Relaxed structures: P63/mmc Ti(0001) on Fm-3m Rb2O(111)

19 cells of Ti(0001) on 7 of Rb2O(111), with [8-1-70] along [2-31]; the film is strained by −1.8% and −1.8% in the plane and +1.1% along its normal. The learned potential PET-MAD placed the film on the substrate, for up to three pairs of terminations. DFT then relaxed up to 6 Å on each side of the interface, with the rest of the substrate held and the rest of the film rigid, and the same atoms of each slab alone.

The interface (O35Rb70Ti95), relaxed in r2SCAN+rVV10:
200
Lattice="-2.3708 12.3193 0 -9.4834 -8.2129 0 0 0 44.8" pbc="T T F"
Rb -9.478 -2.742 7.128
Rb -4.736 -2.742 7.128
Rb -7.107 1.365 7.128
Rb -2.366 1.365 7.128
Rb -9.478 5.471 7.128
Rb -4.736 5.471 7.128
Rb -2.366 9.578 7.128
O -9.49 -5.475 8.297
O -7.119 -1.369 8.297
O -2.377 -1.369 8.297
O -9.49 2.737 8.297
O -4.748 2.737 8.297
O -7.119 6.844 8.297
O -2.377 6.844 8.297
Rb -7.11 -4.108 9.244
Rb -9.48 -0.002 9.244
Rb -4.739 -0.002 9.244
Rb -11.851 4.105 9.244
Rb -7.11 4.105 9.244
Rb -2.368 4.105 9.244
Rb -4.739 8.211 9.244
Rb -9.483 -5.476 11.21
Rb -7.112 -1.37 11.21
Rb -2.371 -1.37 11.21
Rb -9.483 2.737 11.21
Rb -4.742 2.737 11.21
Rb -7.112 6.843 11.21
Rb -2.371 6.843 11.21
O -7.113 -4.106 12.191
O -9.483 0 12.191
O -4.742 0 12.191
O 0 0 12.191
O -7.113 4.106 12.191
O -2.371 4.106 12.191
O -4.742 8.213 12.191
Rb -9.483 -2.738 13.159
Rb -4.742 -2.738 13.159
Rb -7.113 1.369 13.159
Rb -2.371 1.369 13.159
Rb -9.483 5.475 13.159
Rb -4.742 5.475 13.159
Rb -2.371 9.582 13.159
Rb -7.113 -4.106 15.095
Rb -9.483 0 15.095
Rb -4.742 0 15.095
Rb 0 0 15.095
Rb -7.113 4.106 15.095
Rb -2.371 4.106 15.095
Rb -4.742 8.213 15.095
O -9.483 -2.738 16.063
O -4.742 -2.738 16.063
O -7.113 1.369 16.063
O -2.371 1.369 16.063
O -9.483 5.475 16.063
O -4.742 5.475 16.063
O -2.371 9.582 16.063
Rb -9.483 -5.475 17.03
Rb -7.113 -1.369 17.03
Rb -2.371 -1.369 17.03
Rb -9.483 2.738 17.03
Rb -4.742 2.738 17.03
Rb -7.113 6.844 17.03
Rb -2.371 6.844 17.03
Rb -9.483 -2.738 18.966
Rb -4.742 -2.738 18.966
Rb -7.113 1.369 18.966
Rb -2.371 1.369 18.966
Rb -9.483 5.475 18.966
Rb -4.742 5.475 18.966
Rb -2.371 9.582 18.966
O -9.483 -5.475 19.934
O -7.113 -1.369 19.934
O -2.371 -1.369 19.934
O -9.483 2.738 19.934
O -4.742 2.738 19.934
O -7.113 6.844 19.934
O -2.371 6.844 19.934
Rb -9.48 -8.209 20.908
Rb -7.108 -4.099 20.901
Rb -9.477 -0.002 20.899
Rb -4.747 -0.003 20.896
Rb -7.119 4.107 20.898
Rb -2.366 4.114 20.881
Rb -4.751 8.212 20.89
Rb -4.735 2.749 22.849
Rb -9.483 -5.449 22.885
Rb -7.106 -1.366 22.915
Rb -2.38 -1.371 22.878
Rb -9.476 2.728 22.901
Rb -7.119 6.834 22.891
Rb -2.384 6.86 22.866
O -7.113 -4.102 23.63
O -9.485 0.001 23.625
O -4.73 0.012 23.62
O -0.005 0.003 23.629
O -7.101 4.094 23.628
O -2.384 4.132 23.588
O -4.759 8.205 23.606
Rb -9.522 -2.692 24.947
Rb -7.058 1.398 24.945
Rb -2.387 1.395 24.888
Rb -9.509 5.468 24.934
Rb -4.734 5.458 24.92
Rb -2.388 9.594 24.936
Rb -4.726 -2.767 24.959
Ti -7.504 -4.058 28.533
Ti -4.146 -0.386 28.549
Ti -6.888 -1.249 28.597
Ti -1.393 0.471 28.622
Ti -9.011 0.697 28.562
Ti -3.522 2.435 28.628
Ti -11.12 2.645 28.624
Ti -0.764 3.275 28.613
Ti -8.39 3.506 28.581
Ti -5.643 4.366 28.618
Ti -2.88 5.234 28.586
Ti -7.746 6.325 28.617
Ti -5.009 7.192 28.579
Ti -2.273 8.03 28.633
Ti -4.391 9.993 28.633
Ti -8.128 -6.858 28.676
Ti -4.769 -3.19 28.7
Ti -9.627 -2.119 28.688
Ti -6.259 1.561 28.681
Ti -9.774 -6.51 30.823
Ti -6.986 -5.603 30.801
Ti -9.102 -3.733 30.804
Ti -6.434 -2.836 30.805
Ti -3.627 -1.931 30.815
Ti -8.489 -0.845 30.804
Ti -5.734 -0.056 30.8
Ti -3.034 0.836 30.789
Ti -10.616 1.043 30.795
Ti -7.908 1.927 30.8
Ti -5.127 2.804 30.829
Ti -2.377 3.663 30.796
Ti -9.988 3.867 30.816
Ti -7.271 4.718 30.793
Ti -4.504 5.604 30.783
Ti -1.784 6.45 30.826
Ti -6.603 7.519 30.822
Ti -3.903 8.411 30.805
Ti -3.247 11.212 30.813
Ti -8.139 -6.868 33.202
Ti -7.515 -4.058 33.202
Ti -4.77 -3.193 33.202
Ti -9.636 -2.113 33.202
Ti -6.891 -1.248 33.202
Ti -4.146 -0.384 33.202
Ti -1.401 0.481 33.202
Ti -9.012 0.697 33.202
Ti -6.267 1.561 33.202
Ti -3.522 2.426 33.202
Ti -11.133 2.642 33.202
Ti -0.777 3.29 33.202
Ti -8.388 3.507 33.202
Ti -5.643 4.371 33.202
Ti -2.898 5.236 33.202
Ti -7.764 6.316 33.202
Ti -5.019 7.181 33.202
Ti -2.274 8.045 33.202
Ti -4.395 9.99 33.202
Ti -9.761 -6.511 35.586
Ti -7.016 -5.646 35.586
Ti -9.138 -3.701 35.586
Ti -6.392 -2.837 35.586
Ti -3.647 -1.972 35.586
Ti -8.514 -0.892 35.586
Ti -5.769 -0.027 35.586
Ti -3.023 0.837 35.586
Ti -10.635 1.054 35.586
Ti -7.89 1.918 35.586
Ti -5.145 2.783 35.586
Ti -2.399 3.647 35.586
Ti -10.011 3.863 35.586
Ti -7.266 4.728 35.586
Ti -4.521 5.592 35.586
Ti -1.775 6.457 35.586
Ti -6.642 7.537 35.586
Ti -3.897 8.402 35.586
Ti -3.273 11.212 35.586
Ti -8.141 -6.873 37.781
Ti -7.517 -4.063 37.781
Ti -4.772 -3.199 37.781
Ti -9.638 -2.118 37.781
Ti -6.893 -1.254 37.781
Ti -4.148 -0.389 37.781
Ti -1.403 0.475 37.781
Ti -9.014 0.691 37.781
Ti -6.269 1.556 37.781
Ti -3.524 2.421 37.781
Ti -11.136 2.637 37.781
Ti -0.779 3.285 37.781
Ti -8.39 3.501 37.781
Ti -5.645 4.366 37.781
Ti -2.9 5.23 37.781
Ti -7.766 6.311 37.781
Ti -5.021 7.175 37.781
Ti -2.276 8.04 37.781
Ti -4.397 9.985 37.781

The strained slab of P63/mmc Ti(0001) alone (Ti95), relaxed in r2SCAN+rVV10:
95
Lattice="-2.3708 12.3193 0 -9.4834 -8.2129 0 0 0 22.4" pbc="T T F"
Ti -8.13 -6.859 6.624
Ti -7.508 -4.048 6.621
Ti -4.764 -3.184 6.625
Ti -9.63 -2.104 6.627
Ti -6.883 -1.237 6.627
Ti -4.138 -0.374 6.623
Ti -1.392 0.49 6.624
Ti -9.007 0.707 6.619
Ti -6.258 1.569 6.626
Ti -3.515 2.436 6.624
Ti -11.126 2.652 6.625
Ti -0.769 3.299 6.627
Ti -8.382 3.516 6.624
Ti -5.636 4.38 6.623
Ti -2.891 5.245 6.624
Ti -7.757 6.326 6.624
Ti -5.013 7.19 6.625
Ti -2.267 8.054 6.626
Ti -4.388 9.998 6.624
Ti -9.746 -6.498 8.806
Ti -7.001 -5.631 8.805
Ti -9.12 -3.687 8.806
Ti -6.379 -2.823 8.805
Ti -3.632 -1.958 8.805
Ti -8.499 -0.875 8.805
Ti -5.75 -0.014 8.808
Ti -3.008 0.853 8.805
Ti -10.619 1.067 8.806
Ti -7.875 1.931 8.803
Ti -5.129 2.798 8.806
Ti -2.384 3.662 8.806
Ti -9.995 3.878 8.807
Ti -7.25 4.742 8.805
Ti -4.506 5.606 8.805
Ti -1.761 6.47 8.807
Ti -6.627 7.552 8.806
Ti -3.882 8.416 8.806
Ti -3.258 11.225 8.805
Ti -8.128 -6.859 11.201
Ti -7.504 -4.049 11.201
Ti -4.759 -3.185 11.201
Ti -9.625 -2.104 11.201
Ti -6.88 -1.24 11.201
Ti -4.135 -0.375 11.201
Ti -1.39 0.489 11.201
Ti -9.001 0.706 11.201
Ti -6.256 1.57 11.201
Ti -3.511 2.435 11.201
Ti -11.123 2.651 11.201
Ti -0.766 3.299 11.201
Ti -8.377 3.515 11.201
Ti -5.632 4.38 11.201
Ti -2.887 5.244 11.201
Ti -7.754 6.325 11.201
Ti -5.008 7.189 11.201
Ti -2.263 8.054 11.201
Ti -4.385 9.999 11.201
Ti -9.751 -6.502 13.585
Ti -7.005 -5.638 13.585
Ti -9.127 -3.693 13.585
Ti -6.382 -2.828 13.585
Ti -3.636 -1.964 13.585
Ti -8.503 -0.883 13.585
Ti -5.758 -0.018 13.585
Ti -3.013 0.846 13.585
Ti -10.624 1.062 13.585
Ti -7.879 1.927 13.585
Ti -5.134 2.791 13.585
Ti -2.389 3.656 13.585
Ti -10 3.872 13.585
Ti -7.255 4.737 13.585
Ti -4.51 5.601 13.585
Ti -1.765 6.465 13.585
Ti -6.631 7.546 13.585
Ti -3.886 8.411 13.585
Ti -3.262 11.22 13.585
Ti -8.13 -6.864 15.78
Ti -7.506 -4.055 15.78
Ti -4.761 -3.19 15.78
Ti -9.627 -2.109 15.78
Ti -6.882 -1.245 15.78
Ti -4.137 -0.38 15.78
Ti -1.392 0.484 15.78
Ti -9.003 0.7 15.78
Ti -6.258 1.565 15.78
Ti -3.513 2.429 15.78
Ti -11.125 2.645 15.78
Ti -0.768 3.294 15.78
Ti -8.38 3.51 15.78
Ti -5.634 4.374 15.78
Ti -2.889 5.239 15.78
Ti -7.756 6.319 15.78
Ti -5.01 7.184 15.78
Ti -2.265 8.049 15.78
Ti -4.386 9.994 15.78
